Relaxed structures from a DFT study of S at the coincidence interface of Rh(111) with Ta-terminated WC-type TaN(0001)

They can include metastable forms and reference structures, such as a clean host or a free molecule. Learned potentials proposed many of the starting structures, and made any amorphous part.

A slab (N39Rh95STa52), relaxed in r2SCAN with the first 42 atoms held:
187
Lattice="10.7495 0 0 -5.3747 9.3093 0 0 0 34.85" pbc="T T F"
N 0.803 2.876 13.643
N 3.677 3.555 13.647
N -1.272 5.027 13.647
N 1.627 5.719 13.626
N 4.501 6.427 13.643
N -0.423 7.855 13.643
N 2.477 8.576 13.647
N 10.725 0.002 13.669
N 2.876 0.699 13.669
N 5.783 1.403 13.678
N 8.663 2.167 13.678
N 6.561 4.279 13.678
N -3.345 7.148 13.669
Ta 4.581 0.181 15.133
Ta 7.5 0.917 15.143
Ta -0.427 1.738 15.133
Ta 2.408 2.373 15.134
Ta 5.281 3.034 15.143
Ta 8.224 3.897 15.143
Ta 0.376 4.587 15.11
Ta 3.234 5.202 15.11
Ta 6.103 5.931 15.133
Ta -1.661 6.716 15.134
Ta 1.272 7.369 15.11
Ta 4.135 8.069 15.134
Ta -3.747 8.822 15.115
Rh 1.627 5.719 17.247
Rh 1.612 1.021 17.314
Rh 0.365 3.272 17.317
Rh 3.107 3.513 17.302
Rh -1.023 5.542 17.302
Rh 4.377 5.85 17.317
Rh 0.139 8.036 17.317
Rh -2.434 8.082 17.314
Rh 2.798 8.104 17.302
Rh 5.704 8.055 17.314
Rh 9.627 0.943 17.37
Rh 4.24 1.18 17.37
Rh 7.139 5.726 17.37
Rh 6.875 1.106 17.512
Rh 8.373 3.261 17.512
Rh 5.757 3.482 17.512
S 5.762 1.421 4.771
Ta 4.482 0.188 6.482
Ta 7.47 0.933 6.483
Ta -0.431 1.655 6.511
Ta 2.421 2.383 6.508
Ta 5.332 3.147 6.483
Ta 8.263 3.835 6.51
Ta 0.386 4.525 6.502
Ta 3.282 5.253 6.507
Ta 6.169 5.963 6.512
Ta -1.691 6.669 6.51
Ta 1.225 7.359 6.506
Ta 4.115 8.11 6.511
Ta -3.749 8.815 6.513
N 5.762 1.422 7.927
N 2.859 0.701 7.973
N 8.667 2.141 7.973
N 0.808 2.853 7.97
N 3.688 3.578 7.97
N 6.588 4.296 7.974
N -1.274 4.997 7.971
N 1.624 5.726 7.967
N 4.521 6.438 7.975
N -3.337 7.151 7.977
N -0.446 7.857 7.969
N 2.462 8.58 7.971
N 5.35 9.3 7.977
Ta 4.522 0.228 9.36
Ta 7.417 0.947 9.361
Ta -0.438 1.661 9.375
Ta 2.458 2.376 9.367
Ta 5.348 3.092 9.361
Ta 8.239 3.807 9.371
Ta 0.386 4.526 9.366
Ta 3.281 5.243 9.368
Ta 6.172 5.957 9.376
Ta -1.684 6.673 9.372
Ta 1.213 7.394 9.363
Ta 4.109 8.109 9.373
Ta -3.746 8.821 9.376
N 2.872 0.705 10.811
N 5.765 1.421 10.803
N 8.654 2.142 10.812
N 0.802 2.855 10.805
N 3.697 3.565 10.805
N 6.584 4.283 10.813
N -1.273 5.003 10.806
N 1.626 5.72 10.796
N 4.52 6.436 10.808
N -3.337 7.15 10.814
N -0.44 7.869 10.804
N 2.456 8.589 10.805
N 5.349 9.303 10.814
Ta 4.528 0.224 12.247
Ta 2.456 2.373 12.246
Ta 0.384 4.53 12.236
Ta 3.278 5.237 12.236
Ta -1.685 6.675 12.247
Ta 1.218 7.391 12.236
Ta 4.11 8.11 12.248
Ta 7.422 0.948 12.253
Ta -0.439 1.67 12.251
Ta 5.347 3.085 12.253
Ta 8.236 3.814 12.256
Ta 6.167 5.954 12.252
Ta -3.747 8.823 12.252
Rh 0.274 0.275 19.592
Rh 2.963 0.3 19.592
Rh 5.601 0.264 19.638
Rh 8.287 0.275 19.632
Rh -1.014 2.576 19.637
Rh 1.666 2.634 19.598
Rh 4.331 2.669 19.63
Rh -2.367 4.897 19.634
Rh 0.312 4.916 19.599
Rh 2.973 4.979 19.599
Rh 5.664 5.003 19.641
Rh -1.065 7.223 19.6
Rh -3.736 7.268 19.606
Rh 1.589 7.254 19.597
Rh 4.274 7.295 19.6
Rh 7 2.613 19.702
Rh 0.3 1.825 21.799
Rh 2.975 1.843 21.799
Rh 5.644 1.839 21.826
Rh 8.347 1.826 21.826
Rh -1.042 4.142 21.809
Rh 1.64 4.161 21.803
Rh 4.318 4.187 21.809
Rh 7.007 4.173 21.828
Rh -2.404 6.483 21.811
Rh 0.273 6.478 21.796
Rh 2.96 6.505 21.795
Rh 5.654 6.512 21.811
Rh -3.75 8.824 21.801
Rh -1.085 8.809 21.8
Rh 1.597 8.813 21.808
Rh 4.305 8.822 21.8
Rh 1.629 1.059 24.003
Rh 4.306 1.054 24.006
Rh 6.997 1.056 24.008
Rh 9.698 1.062 24.006
Rh 0.294 3.39 24.01
Rh 2.966 3.392 24.009
Rh 5.651 3.391 24.008
Rh 8.351 3.388 24.008
Rh -1.063 5.712 23.996
Rh 1.624 5.71 24.001
Rh 4.308 5.723 23.998
Rh 6.996 5.719 24.018
Rh -2.407 8.042 24.019
Rh 0.277 8.033 24.003
Rh 2.965 8.041 24
Rh 5.652 8.047 24.019
Rh 0.286 0.291 26.182
Rh 2.959 0.289 26.183
Rh 5.652 0.283 26.178
Rh 8.344 0.284 26.176
Rh -1.049 2.619 26.183
Rh 1.625 2.644 26.233
Rh 4.297 2.618 26.183
Rh 6.997 2.612 26.177
Rh -2.402 4.942 26.175
Rh 0.308 4.922 26.229
Rh 2.938 4.924 26.229
Rh 5.644 4.943 26.176
Rh -3.755 7.268 26.189
Rh -1.066 7.255 26.178
Rh 1.621 7.251 26.182
Rh 4.306 7.261 26.178
Rh 0.265 1.811 28.319
Rh 2.987 1.805 28.32
Rh 5.657 1.833 28.336
Rh 8.344 1.836 28.335
Rh -1.096 4.162 28.315
Rh 4.344 4.16 28.314
Rh 6.998 4.162 28.334
Rh -2.405 6.488 28.336
Rh 0.266 6.515 28.314
Rh 2.983 6.519 28.315
Rh 5.65 6.487 28.336
Rh -3.751 8.821 28.34
Rh -1.062 8.814 28.337
Rh 1.624 8.817 28.335
Rh 4.311 8.82 28.338

A slab (N39Rh96STa52, net moment 3.3 μB), relaxed in r2SCAN with the first 42 atoms held:
188
Lattice="10.7495 0 0 -5.3747 9.3093 0 0 0 34.85" pbc="T T F"
N 0.803 2.876 13.643
N 3.677 3.555 13.647
N -1.272 5.027 13.647
N 1.627 5.719 13.626
N 4.501 6.427 13.643
N -0.423 7.855 13.643
N 2.477 8.576 13.647
N 10.725 0.002 13.669
N 2.876 0.699 13.669
N 5.783 1.403 13.678
N 8.663 2.167 13.678
N 6.561 4.279 13.678
N -3.345 7.148 13.669
Ta 4.581 0.181 15.133
Ta 7.5 0.917 15.143
Ta -0.427 1.738 15.133
Ta 2.408 2.373 15.134
Ta 5.281 3.034 15.143
Ta 8.224 3.897 15.143
Ta 0.376 4.587 15.11
Ta 3.234 5.202 15.11
Ta 6.103 5.931 15.133
Ta -1.661 6.716 15.134
Ta 1.272 7.369 15.11
Ta 4.135 8.069 15.134
Ta -3.747 8.822 15.115
Rh 1.627 5.719 17.247
Rh 1.612 1.021 17.314
Rh 0.365 3.272 17.317
Rh 3.107 3.513 17.302
Rh -1.023 5.542 17.302
Rh 4.377 5.85 17.317
Rh 0.139 8.036 17.317
Rh -2.434 8.082 17.314
Rh 2.798 8.104 17.302
Rh 5.704 8.055 17.314
Rh 9.627 0.943 17.37
Rh 4.24 1.18 17.37
Rh 7.139 5.726 17.37
Rh 6.875 1.106 17.512
Rh 8.373 3.261 17.512
Rh 5.757 3.482 17.512
Ta 4.521 0.229 6.504
Ta 7.415 0.946 6.505
Ta -0.44 1.661 6.504
Ta 2.454 2.376 6.503
Ta 5.349 3.093 6.505
Ta 8.241 3.809 6.505
Ta 0.386 4.525 6.5
Ta 3.282 5.241 6.5
Ta 6.175 5.957 6.504
Ta -1.681 6.674 6.503
Ta 1.214 7.391 6.5
Ta 4.108 8.107 6.503
Ta -3.748 8.822 6.505
N 2.868 0.705 7.97
N 5.762 1.422 7.971
N 8.656 2.139 7.971
N 0.8 2.854 7.968
N 3.695 3.569 7.968
N 6.588 4.287 7.971
N -1.269 5.003 7.968
N 1.627 5.719 7.964
N 4.522 6.436 7.968
N -3.335 7.152 7.97
N -0.441 7.868 7.968
N 2.455 8.585 7.968
N 5.349 9.3 7.97
Ta 4.522 0.228 9.37
Ta 7.417 0.946 9.371
Ta -0.44 1.663 9.37
Ta 2.455 2.376 9.367
Ta 5.348 3.092 9.371
Ta 8.241 3.81 9.371
Ta 0.386 4.526 9.363
Ta 3.281 5.241 9.363
Ta 6.174 5.957 9.37
Ta -1.682 6.674 9.367
Ta 1.215 7.391 9.363
Ta 4.109 8.107 9.367
Ta -3.748 8.822 9.37
N 2.87 0.704 10.811
N 5.765 1.421 10.812
N 8.655 2.143 10.812
N 0.8 2.855 10.804
N 3.696 3.566 10.805
N 6.585 4.285 10.812
N -1.272 5.005 10.805
N 1.627 5.719 10.796
N 4.521 6.435 10.804
N -3.337 7.151 10.811
N -0.44 7.867 10.804
N 2.458 8.588 10.805
N 5.349 9.303 10.81
Ta -0.439 1.67 12.25
Ta 2.456 2.373 12.246
Ta 0.384 4.53 12.235
Ta 3.279 5.237 12.235
Ta -1.685 6.675 12.246
Ta 1.219 7.391 12.235
Ta 4.111 8.11 12.246
Ta 4.528 0.224 12.25
Ta 7.423 0.948 12.256
Ta 5.347 3.086 12.256
Ta 8.236 3.815 12.256
Ta 6.167 5.955 12.25
Ta -3.748 8.822 12.251
Rh 0.282 0.28 19.591
Rh 2.97 0.304 19.593
Rh 5.607 0.268 19.64
Rh 8.295 0.283 19.637
Rh -1.008 2.582 19.642
Rh 1.673 2.639 19.599
Rh 4.339 2.674 19.632
Rh -2.359 4.904 19.633
Rh 0.319 4.922 19.6
Rh 2.982 4.985 19.599
Rh 5.673 5.007 19.639
Rh -1.058 7.229 19.603
Rh -3.726 7.273 19.593
Rh 1.597 7.26 19.599
Rh 4.282 7.3 19.599
Rh 7.01 2.618 19.707
Rh 0.319 1.831 21.799
Rh 2.987 1.848 21.802
Rh 5.649 1.846 21.828
Rh 8.358 1.834 21.832
Rh -1.03 4.159 21.811
Rh 1.653 4.17 21.797
Rh 4.332 4.198 21.81
Rh 7.016 4.188 21.828
Rh -2.395 6.496 21.809
Rh 0.282 6.488 21.799
Rh 2.975 6.514 21.796
Rh 5.67 6.523 21.802
Rh -3.736 8.826 21.797
Rh -1.074 8.816 21.808
Rh 1.605 8.816 21.81
Rh 4.321 8.826 21.801
Rh 1.641 1.071 24.018
Rh 4.326 1.065 24.017
Rh 7.022 1.072 23.991
Rh 9.705 1.074 23.991
Rh 0.304 3.397 24.005
Rh 2.986 3.399 24.003
Rh 5.67 3.402 24.012
Rh 8.364 3.389 23.992
Rh -1.047 5.72 24.011
Rh 1.639 5.727 23.996
Rh 4.326 5.734 24.005
Rh 7.013 5.729 24.017
Rh 0.295 8.049 24.013
Rh -2.393 8.051 24.023
Rh 2.982 8.055 24.003
Rh 5.67 8.058 24.018
Rh 0.304 0.294 26.195
Rh 2.984 0.288 26.202
Rh 5.668 0.293 26.188
Rh 8.361 0.299 26.18
Rh -1.046 2.623 26.18
Rh 1.644 2.618 26.188
Rh 4.327 2.617 26.186
Rh 7.017 2.622 26.18
Rh -2.391 4.957 26.188
Rh 0.293 4.953 26.186
Rh 2.984 4.952 26.178
Rh 5.674 4.956 26.186
Rh -3.73 7.282 26.203
Rh -1.054 7.281 26.197
Rh 1.635 7.28 26.186
Rh 4.331 7.283 26.189
Rh 0.3 1.85 28.337
Rh 5.68 1.846 28.334
Rh 8.365 1.85 28.333
Rh 2.991 1.896 28.348
Rh -1.044 4.175 28.334
Rh 1.645 4.175 28.333
Rh 4.337 4.175 28.335
Rh 7.021 4.173 28.333
Rh 0.343 6.478 28.342
Rh 2.989 6.508 28.334
Rh 5.634 6.48 28.347
Rh 1.646 8.832 28.334
Rh 4.333 8.837 28.338
Rh -2.387 6.461 28.439
Rh -1.004 8.849 28.437
Rh -3.764 8.853 28.442
S -2.384 8.055 30.021
